Relaxed surfaces of FeMnO3 (R3)

Miller indices refer to the conventional cell with roughly a = 5.0 Å, c = 27.6 Å. A slab's termination, or an adsorbate's site, needn't be the most stable one. Unless it was free, the lattice is the bulk crystal's, which may come from another functional.

A (10-14) slab (12 Fe, 12 Mn and 36 O atoms, net moment 7.9 μB), relaxed in r2SCAN with the first 20 atoms held:
60
Lattice="5.0043 0 0 0 10.7973 0 0 0 23.9587" pbc="T T F"
O 3.375 0.192 10.817
O 4.315 3.021 10.801
O 3.362 5.627 10.81
O 4.258 8.389 10.815
Mn 2.502 2.223 11.121
Fe 2.502 7.612 11.127
Mn 0 4.756 11.226
Mn 0 10.144 11.233
O 0.902 0.866 11.881
O 1.46 3.735 11.928
O 0.92 6.296 11.867
O 1.492 9.081 11.906
Mn 2.502 10.61 12.648
Fe 0 2.356 12.747
Fe 2.502 5.179 12.668
Fe 0 7.764 12.741
O 4.234 4.375 12.937
O 4.259 9.773 12.998
O 3.224 7.093 13.124
O 3.229 1.675 13.158
O 1.564 0.752 7.167
O 0.854 3.469 7.223
O 1.708 6.233 7.184
O 0.815 8.835 7.336
Mn 2.38 2.474 7.507
Mn 0.019 10.622 7.529
Fe 0.183 5.235 7.627
Mn 2.446 7.881 7.575
O 3.974 1.345 8.065
O 3.429 4.005 8.14
O 3.446 9.495 8.083
O 4.026 6.824 8.165
Fe 2.471 0.12 9.032
Fe 4.998 2.799 8.97
Fe 2.575 5.494 9.032
Mn 0.019 8.319 8.999
O 1.665 1.996 9.407
O 0.765 4.804 9.497
O 1.736 7.475 9.461
O 0.72 10.13 9.529
O 0.851 2.635 14.429
O 0.804 7.883 14.427
O 1.737 10.573 14.4
O 1.768 5.19 14.475
Fe 4.961 9.93 14.836
Mn 2.561 1.728 14.931
Mn 0.042 4.424 14.885
Mn 2.582 7.098 14.906
O 4.105 0.668 15.704
O 4.174 5.912 15.692
O 3.512 8.656 15.668
O 3.673 3.321 15.751
Fe 0.199 7.533 16.241
Fe 2.338 10.128 16.226
Fe 2.43 4.777 16.325
Mn 0.171 2.167 16.377
O 1.754 1.219 16.574
O 1.837 6.621 16.595
O 0.815 9.243 16.726
O 1.008 3.752 16.879

A (0001) slab (8 Fe, 8 Mn and 24 O atoms, net moment 7.9 μB), relaxed in r2SCAN with the first 20 atoms held:
40
Lattice="5.0043 0 0 -2.5021 4.3338 0 0 0 31.7863" pbc="T T F"
Mn 2.502 1.445 11.712
O -0.69 1.288 12.558
O 1.732 3.093 12.558
O -1.042 4.287 12.558
Fe 0 2.889 13.381
Mn 0 0 13.795
O 0.722 1.48 14.754
O -1.582 2.969 14.754
O 0.86 4.219 14.754
Fe 2.502 1.445 15.525
Fe 0 2.889 16.261
O 1.756 0.152 17.085
O 3.994 1.445 17.085
O 1.756 2.737 17.085
Mn 0 0 17.98
Mn 2.502 1.445 18.343
O 3.405 0.084 19.28
O 0.873 1.343 19.28
O 3.229 2.906 19.28
Fe 0 2.889 20.075
Fe 0 0 7.599
O 1.802 0.017 7.933
O 4.089 1.552 7.933
O 1.616 2.765 7.933
Mn 2.502 1.445 8.928
Mn 0 2.889 9.078
O 3.26 0.09 10.095
O 0.95 1.465 10.095
O 3.296 2.779 10.095
Fe 0 0 10.966
Mn 0 0 20.832
O -0.798 1.638 21.678
O 1.482 2.823 21.678
O -0.684 4.206 21.678
Fe 2.502 1.445 22.669
Mn 0 2.889 22.868
O 0.862 1.562 23.865
O -1.581 2.806 23.865
O 0.719 4.3 23.865
Fe 0 0 24.205

A (11-20) slab (20 Fe, 20 Mn and 60 O atoms, net moment 16 μB), relaxed in r2SCAN with the first 32 atoms held:
100
Lattice="8.6677 0 0 2.8892 9.1209 0 0 0 26.2511" pbc="T T F"
O 8.703 1.129 11.406
O 5.796 5.655 11.411
O 2.775 1.129 11.544
O 5.858 1.129 11.605
O 2.973 5.655 11.587
O 8.566 5.655 11.557
O 10.066 8.053 12.144
O 4.334 3.46 12.176
O 1.292 3.46 12.44
O 7.375 3.46 12.441
O 4.537 8.053 12.416
O 7.066 8.053 12.497
Mn 2.889 0.17 13.186
Fe 8.668 1.9 13.186
Fe 5.778 2.636 13.186
Mn 2.889 4.354 13.186
Mn 8.668 4.718 13.186
Fe 5.778 6.449 13.186
Mn 2.889 7.208 13.186
Fe 8.668 8.877 13.186
O 4.369 1.129 13.908
O 10.13 5.655 13.913
O 7.108 1.129 14.046
O 1.524 1.129 14.107
O 4.233 5.655 14.059
O 7.307 5.655 14.089
O 5.732 8.053 14.646
O 8.668 3.46 14.678
O 3.041 3.46 14.943
O 5.626 3.46 14.942
O 8.871 8.053 14.918
O 2.732 8.053 14.999
O 4.213 3.577 7.301
O 10.225 8.059 7.325
O 7.396 3.343 7.504
O 1.301 3.541 7.475
O 4.485 7.959 7.508
O 7.06 8.093 7.493
Mn 2.876 0.194 8.12
Fe 5.624 2.812 8.124
Mn 2.856 4.367 8.145
Mn 8.629 4.691 8.092
Mn 2.856 7.178 8.144
Fe 8.758 8.753 8.17
Fe 5.818 6.72 8.31
Fe 8.654 2.094 8.389
O 4.456 1.18 8.761
O 10.207 5.743 8.768
O 4.122 5.705 8.942
O 7.109 1.098 9.027
O 7.257 5.664 8.984
O 1.515 1.151 9.074
O 8.679 3.427 9.843
O 5.75 7.96 9.812
O 5.597 3.501 9.933
O 8.874 8.019 9.933
O 3.049 3.455 9.968
O 2.738 8.039 10.002
Fe 4.352 1.879 10.613
Mn 7.234 0.172 10.666
Fe 1.485 2.602 10.736
Mn 7.221 4.362 10.682
Mn 4.317 4.719 10.668
Fe 10.134 6.459 10.663
Fe 4.349 8.867 10.672
Mn 7.266 7.158 10.754
Fe 4.252 1.925 15.627
Fe 10.051 6.466 15.638
Mn 7.243 0.17 15.67
Mn 7.233 4.349 15.712
Mn 4.33 4.736 15.678
Fe 4.344 8.864 15.73
Fe 1.442 2.659 15.753
Mn 7.209 7.253 15.76
O 8.689 1.144 16.388
O 2.721 1.164 16.434
O 5.793 5.649 16.406
O 2.953 5.689 16.447
O 8.522 5.707 16.437
O 5.801 1.098 16.533
O 4.299 3.533 17.257
O 10.11 8.057 17.251
O 1.333 3.5 17.55
O 7.388 3.425 17.606
O 4.418 8.059 17.57
O 7.008 8.029 17.727
Fe 5.744 2.473 18.093
Mn 2.875 7.067 18.138
Fe 8.642 1.788 18.222
Mn 2.879 4.467 18.18
Mn 8.63 4.8 18.222
Fe 5.85 6.378 18.211
Fe 8.638 8.996 18.194
Mn 2.818 0.321 18.277
O 4.412 1.212 18.832
O 10.281 5.731 18.792
O 6.995 1.134 18.926
O 4.102 5.807 18.855
O 7.29 5.646 19.04
O 1.462 1.178 19.058

A (2-1-13) slab (20 Fe, 20 Mn and 60 O atoms, net moment 16 μB), relaxed in r2SCAN with the first 33 atoms held:
100
Lattice="8.6677 0 0 -1.4446 9.4579 0 0 0 26.4103" pbc="T T F"
O 7.066 8.908 11.06
Mn 7.223 0.826 11.397
Fe 1.445 0.426 11.507
O 0.035 1.941 11.84
Mn 2.889 8.275 11.948
O 2.775 1.978 11.973
O 5.858 1.994 12.031
O 4.334 4.393 11.966
Fe 5.778 7.544 12.149
O 1.292 4.463 12.22
O 7.375 4.463 12.221
Mn 0 5.874 12.607
Mn 2.889 5.523 12.703
O 7.176 0.019 13.133
O 1.462 6.97 13.06
Fe 5.778 3.866 13.158
O 4.233 7.008 13.201
O 7.307 7.016 13.229
O 1.648 0.09 13.395
Fe 0 3.156 13.353
O 4.177 0.112 13.473
Mn 2.889 1.488 13.81
Fe 5.778 1.088 13.92
O 4.369 2.603 14.253
O 7.108 2.64 14.386
O 1.524 2.656 14.444
O 0 5.055 14.379
Mn 7.223 8.937 14.361
O 3.041 5.125 14.634
O 5.626 5.125 14.633
Fe 1.445 8.206 14.562
Mn 4.334 6.536 15.02
Mn 7.223 6.185 15.116
O 4.171 3.337 7.231
O 1.235 3.242 7.412
O 7.322 3.092 7.496
Mn -0.09 4.535 7.724
Fe 5.575 6.437 7.736
Mn 2.766 4.292 7.852
O 1.394 5.634 8.114
Fe 5.571 2.792 8.223
O 7.244 5.777 8.345
O 5.741 8.195 8.308
O 4.042 5.671 8.428
O 2.711 8.387 8.585
Fe -0.04 2.112 8.663
O 0.112 8.253 8.717
Mn 2.864 0.23 9.005
Fe 4.383 9.212 9.115
O 4.469 1.37 9.281
Fe 1.597 6.989 9.426
O 7.129 1.259 9.545
O 1.499 1.412 9.601
Mn 7.287 7.624 9.551
O -0.046 3.752 9.742
O 5.677 3.916 9.822
O 3.064 3.8 9.872
Mn 4.28 5.221 10.202
Mn 7.237 4.936 10.304
O 5.851 6.409 10.581
O -0.156 6.305 10.735
Fe 1.457 3.197 10.799
O 2.946 6.384 10.772
Fe 4.345 2.489 10.919
O 1.413 8.806 10.876
O 4.519 8.887 10.991
O 2.959 7.644 15.529
O 5.773 7.638 15.46
O -0.137 7.683 15.476
O 2.927 0.688 15.648
Fe 1.447 4.564 15.619
Fe 4.282 3.831 15.699
O 5.903 0.76 15.873
O 8.491 0.778 15.919
Mn 7.223 2.144 16.224
Fe 1.488 1.8 16.364
O 0.026 3.273 16.638
O 2.743 3.365 16.653
O 5.85 3.343 16.767
O 4.293 5.824 16.844
Mn 4.235 0.143 17.018
Fe 5.675 8.85 16.965
O 7.338 5.862 17.14
O 1.275 5.808 17.173
Mn -0.071 7.255 17.437
Mn 2.833 6.944 17.472
O 1.529 8.25 17.806
O 4.022 8.407 17.84
Fe 5.778 5.05 17.93
O 7.186 1.381 18.035
O 7.211 8.351 18.084
O 1.727 1.522 18.219
Fe 0.092 4.353 18.259
O 4.319 1.557 18.406
Fe 5.827 2.597 18.692
Mn 2.952 2.939 18.656
Mn 0.198 0.678 18.835
O 4.492 4.044 18.991
O 7.087 4 19.078
O 1.557 3.935 19.233
